Relaxed structures from a DFT study of Mo(PF2) adsorbed on Mo(110)

They can include metastable forms and reference structures, such as a clean host or a free molecule. Learned potentials proposed many of the starting structures, and made any amorphous part.

A slab (F2Mo65P), relaxed in rev-vdW-DF2 with the first 32 atoms held:
68
Lattice="10.9074 0 0 -3.6358 10.2836 0 0 0 22.5" pbc="T T F"
Mo 0 0 6
Mo 2.727 0 6
Mo 5.454 0 6
Mo 8.181 0 6
Mo -0.909 2.571 6
Mo 1.818 2.571 6
Mo 4.545 2.571 6
Mo 7.272 2.571 6
Mo -1.818 5.142 6
Mo 0.909 5.142 6
Mo 3.636 5.142 6
Mo 6.363 5.142 6
Mo -2.727 7.713 6
Mo 0 7.713 6
Mo 2.727 7.713 6
Mo 5.454 7.713 6
Mo 0.909 1.285 8.226
Mo 3.636 1.285 8.226
Mo 6.363 1.285 8.226
Mo 9.089 1.285 8.226
Mo 0 3.856 8.226
Mo 2.727 3.856 8.226
Mo 5.454 3.856 8.226
Mo 8.181 3.856 8.226
Mo -0.909 6.427 8.226
Mo 1.818 6.427 8.226
Mo 4.545 6.427 8.226
Mo 7.272 6.427 8.226
Mo -1.818 8.998 8.226
Mo 0.909 8.998 8.226
Mo 3.636 8.998 8.226
Mo 6.363 8.998 8.226
Mo 1.805 2.533 10.445
Mo 3.638 5.14 10.449
Mo 6.379 5.161 10.447
Mo 5.464 7.744 10.447
Mo -0.922 10.247 10.424
Mo 5.449 0.003 10.476
Mo 8.166 0.014 10.47
Mo 10.901 0.003 10.473
Mo 4.535 2.57 10.459
Mo 7.262 2.575 10.469
Mo 9.987 2.573 10.459
Mo -1.815 5.139 10.462
Mo 0.916 5.128 10.475
Mo -2.721 7.708 10.468
Mo 0.014 7.704 10.465
Mo 2.73 7.719 10.466
Mo 0.904 1.298 12.583
Mo 3.655 1.295 12.645
Mo 9.078 1.292 12.601
Mo -0.029 3.874 12.614
Mo 8.193 3.859 12.615
Mo -0.885 6.424 12.611
Mo 4.559 6.447 12.612
Mo 7.294 6.422 12.611
Mo -1.806 9.008 12.582
Mo 0.928 8.976 12.62
Mo 3.615 9.009 12.623
Mo 6.351 8.989 12.584
Mo 6.366 1.309 12.66
Mo 2.7 3.858 12.67
Mo 5.502 3.877 12.662
Mo 1.802 6.435 12.674
Mo 3.861 5.017 14.481
P 4.153 2.572 14.637
F 5.45 2.064 15.535
F 3.136 2.314 15.911

A slab (F2Mo65P), relaxed in rev-vdW-DF2 with the first 32 atoms held:
68
Lattice="10.9074 0 0 -3.6358 10.2836 0 0 0 22.5" pbc="T T F"
Mo 0 0 6
Mo 2.727 0 6
Mo 5.454 0 6
Mo 8.181 0 6
Mo -0.909 2.571 6
Mo 1.818 2.571 6
Mo 4.545 2.571 6
Mo 7.272 2.571 6
Mo -1.818 5.142 6
Mo 0.909 5.142 6
Mo 3.636 5.142 6
Mo 6.363 5.142 6
Mo -2.727 7.713 6
Mo 0 7.713 6
Mo 2.727 7.713 6
Mo 5.454 7.713 6
Mo 0.909 1.285 8.226
Mo 3.636 1.285 8.226
Mo 6.363 1.285 8.226
Mo 9.089 1.285 8.226
Mo 0 3.856 8.226
Mo 2.727 3.856 8.226
Mo 5.454 3.856 8.226
Mo 8.181 3.856 8.226
Mo -0.909 6.427 8.226
Mo 1.818 6.427 8.226
Mo 4.545 6.427 8.226
Mo 7.272 6.427 8.226
Mo -1.818 8.998 8.226
Mo 0.909 8.998 8.226
Mo 3.636 8.998 8.226
Mo 6.363 8.998 8.226
Mo 4.557 2.604 10.449
Mo 3.651 5.178 10.423
Mo 8.169 7.687 10.446
Mo 7.25 10.249 10.436
Mo 2.72 0.007 10.47
Mo 5.447 0.014 10.476
Mo 8.171 0 10.457
Mo -0.901 2.571 10.465
Mo 1.833 2.571 10.458
Mo 7.281 2.57 10.456
Mo -1.798 5.131 10.475
Mo 0.917 5.141 10.476
Mo 6.373 5.138 10.472
Mo -0.011 7.713 10.468
Mo 2.713 7.72 10.463
Mo 5.443 7.715 10.466
Mo 0.815 1.24 12.623
Mo 6.412 1.278 12.622
Mo 9.054 1.294 12.611
Mo 8.206 3.844 12.606
Mo 2.736 3.865 12.632
Mo 5.464 3.863 12.578
Mo -0.881 6.403 12.617
Mo 1.791 6.448 12.613
Mo 4.528 6.423 12.582
Mo 7.283 6.447 12.579
Mo 3.613 8.998 12.606
Mo 6.339 8.992 12.605
Mo 3.709 1.303 12.695
Mo 0.001 3.829 12.674
Mo -1.829 9.01 12.661
Mo 0.913 9.007 12.659
P 2.02 2.387 14.383
Mo 2.671 0.007 14.589
F 1.739 2.87 15.919
F -0.407 9.315 16.108

A slab (F2Mo65P), relaxed in rev-vdW-DF2 with the first 32 atoms held:
68
Lattice="10.9074 0 0 -3.6358 10.2836 0 0 0 22.5" pbc="T T F"
Mo 0 0 6
Mo 2.727 0 6
Mo 5.454 0 6
Mo 8.181 0 6
Mo -0.909 2.571 6
Mo 1.818 2.571 6
Mo 4.545 2.571 6
Mo 7.272 2.571 6
Mo -1.818 5.142 6
Mo 0.909 5.142 6
Mo 3.636 5.142 6
Mo 6.363 5.142 6
Mo -2.727 7.713 6
Mo 0 7.713 6
Mo 2.727 7.713 6
Mo 5.454 7.713 6
Mo 0.909 1.285 8.226
Mo 3.636 1.285 8.226
Mo 6.363 1.285 8.226
Mo 9.089 1.285 8.226
Mo 0 3.856 8.226
Mo 2.727 3.856 8.226
Mo 5.454 3.856 8.226
Mo 8.181 3.856 8.226
Mo -0.909 6.427 8.226
Mo 1.818 6.427 8.226
Mo 4.545 6.427 8.226
Mo 7.272 6.427 8.226
Mo -1.818 8.998 8.226
Mo 0.909 8.998 8.226
Mo 3.636 8.998 8.226
Mo 6.363 8.998 8.226
Mo 1.806 2.544 10.442
Mo 6.377 5.169 10.438
Mo 5.464 7.742 10.44
Mo 5.447 0.005 10.474
Mo 8.17 0.012 10.461
Mo 10.905 0.002 10.469
Mo 4.529 2.567 10.469
Mo 7.264 2.574 10.475
Mo 9.988 2.571 10.46
Mo -1.815 5.14 10.457
Mo 0.908 5.124 10.463
Mo 3.643 5.139 10.454
Mo -2.713 7.717 10.47
Mo 0.011 7.708 10.467
Mo 2.739 7.72 10.463
Mo -0.906 10.274 10.463
Mo 0.899 1.294 12.574
Mo 3.618 1.276 12.649
Mo 6.399 1.274 12.619
Mo 9.091 1.288 12.608
Mo -0.021 3.87 12.615
Mo 8.18 3.853 12.609
Mo -0.895 6.42 12.615
Mo 4.566 6.433 12.628
Mo 7.295 6.415 12.606
Mo -1.821 8.986 12.595
Mo 0.918 8.963 12.61
Mo 3.603 9.003 12.635
Mo 6.343 8.99 12.576
Mo 2.692 3.869 12.665
Mo 5.486 3.871 12.697
Mo 1.778 6.434 12.664
Mo 3.583 5.195 14.518
P 4.596 3.073 14.741
F 3.745 1.572 14.949
F 5.481 2.744 16.066

A slab (F2Mo65P), relaxed in rev-vdW-DF2 with the first 32 atoms held:
68
Lattice="10.9074 0 0 -3.6358 10.2836 0 0 0 22.5" pbc="T T F"
Mo 0 0 6
Mo 2.727 0 6
Mo 5.454 0 6
Mo 8.181 0 6
Mo -0.909 2.571 6
Mo 1.818 2.571 6
Mo 4.545 2.571 6
Mo 7.272 2.571 6
Mo -1.818 5.142 6
Mo 0.909 5.142 6
Mo 3.636 5.142 6
Mo 6.363 5.142 6
Mo -2.727 7.713 6
Mo 0 7.713 6
Mo 2.727 7.713 6
Mo 5.454 7.713 6
Mo 0.909 1.285 8.226
Mo 3.636 1.285 8.226
Mo 6.363 1.285 8.226
Mo 9.089 1.285 8.226
Mo 0 3.856 8.226
Mo 2.727 3.856 8.226
Mo 5.454 3.856 8.226
Mo 8.181 3.856 8.226
Mo -0.909 6.427 8.226
Mo 1.818 6.427 8.226
Mo 4.545 6.427 8.226
Mo 7.272 6.427 8.226
Mo -1.818 8.998 8.226
Mo 0.909 8.998 8.226
Mo 3.636 8.998 8.226
Mo 6.363 8.998 8.226
Mo 6.366 5.173 10.435
Mo -0.026 7.679 10.442
Mo 1.829 10.271 10.423
Mo 0.002 0 10.457
Mo 8.18 0.02 10.47
Mo -0.901 2.567 10.466
Mo 1.828 2.568 10.463
Mo 4.555 2.561 10.476
Mo 7.273 2.618 10.46
Mo -1.814 5.136 10.478
Mo 0.914 5.127 10.463
Mo 3.64 5.142 10.463
Mo 2.716 7.699 10.461
Mo 5.45 7.719 10.458
Mo 8.176 7.72 10.463
Mo -0.914 10.278 10.469
Mo 0.938 1.284 12.613
Mo 9.127 1.259 12.607
Mo 2.713 3.84 12.625
Mo 8.194 3.847 12.591
Mo 0.001 3.852 12.606
Mo -0.894 6.442 12.581
Mo 1.837 6.42 12.621
Mo 4.544 6.438 12.636
Mo 7.258 6.436 12.586
Mo -1.847 9.013 12.627
Mo 0.897 8.987 12.615
Mo 6.376 8.995 12.624
Mo 3.619 1.27 12.65
Mo 6.389 1.256 12.683
Mo 5.396 3.922 12.677
Mo 3.685 8.94 12.688
Mo 2.093 10.055 14.438
P 5.798 2.628 14.614
F 6.952 2.949 15.708
F 4.686 2.297 15.773

A slab (F2Mo65P), relaxed in rev-vdW-DF2 with the first 32 atoms held:
68
Lattice="10.9074 0 0 -3.6358 10.2836 0 0 0 22.5" pbc="T T F"
Mo 0 0 6
Mo 2.727 0 6
Mo 5.454 0 6
Mo 8.181 0 6
Mo -0.909 2.571 6
Mo 1.818 2.571 6
Mo 4.545 2.571 6
Mo 7.272 2.571 6
Mo -1.818 5.142 6
Mo 0.909 5.142 6
Mo 3.636 5.142 6
Mo 6.363 5.142 6
Mo -2.727 7.713 6
Mo 0 7.713 6
Mo 2.727 7.713 6
Mo 5.454 7.713 6
Mo 0.909 1.285 8.226
Mo 3.636 1.285 8.226
Mo 6.363 1.285 8.226
Mo 9.089 1.285 8.226
Mo 0 3.856 8.226
Mo 2.727 3.856 8.226
Mo 5.454 3.856 8.226
Mo 8.181 3.856 8.226
Mo -0.909 6.427 8.226
Mo 1.818 6.427 8.226
Mo 4.545 6.427 8.226
Mo 7.272 6.427 8.226
Mo -1.818 8.998 8.226
Mo 0.909 8.998 8.226
Mo 3.636 8.998 8.226
Mo 6.363 8.998 8.226
Mo 2.744 0.033 10.434
Mo 9.993 2.543 10.427
Mo 6.345 5.116 10.435
Mo -2.722 7.712 10.443
Mo 0.008 0.003 10.459
Mo 5.468 0.001 10.47
Mo 1.807 2.582 10.47
Mo 4.544 2.575 10.468
Mo 7.277 2.565 10.473
Mo 3.623 5.144 10.464
Mo 9.09 5.115 10.478
Mo 0.897 5.159 10.48
Mo 0.006 7.739 10.456
Mo 2.731 7.71 10.462
Mo 5.447 7.701 10.466
Mo 4.547 10.271 10.469
Mo 0.884 1.303 12.627
Mo 3.631 1.279 12.581
Mo 6.369 1.289 12.601
Mo 9.107 1.265 12.604
Mo 2.758 3.846 12.618
Mo 8.195 3.834 12.608
Mo 5.461 3.879 12.583
Mo 1.831 6.429 12.624
Mo 7.254 6.422 12.628
Mo 4.519 6.451 12.616
Mo -1.823 9.034 12.638
Mo 0.935 9.005 12.598
Mo 3.657 8.998 12.624
Mo 0.034 3.827 12.676
Mo 6.354 8.996 12.695
Mo -0.923 6.5 12.757
Mo -2.719 7.716 14.424
P -0.083 5.233 14.58
F 1.218 5.719 15.449
F -0.983 4.989 15.911
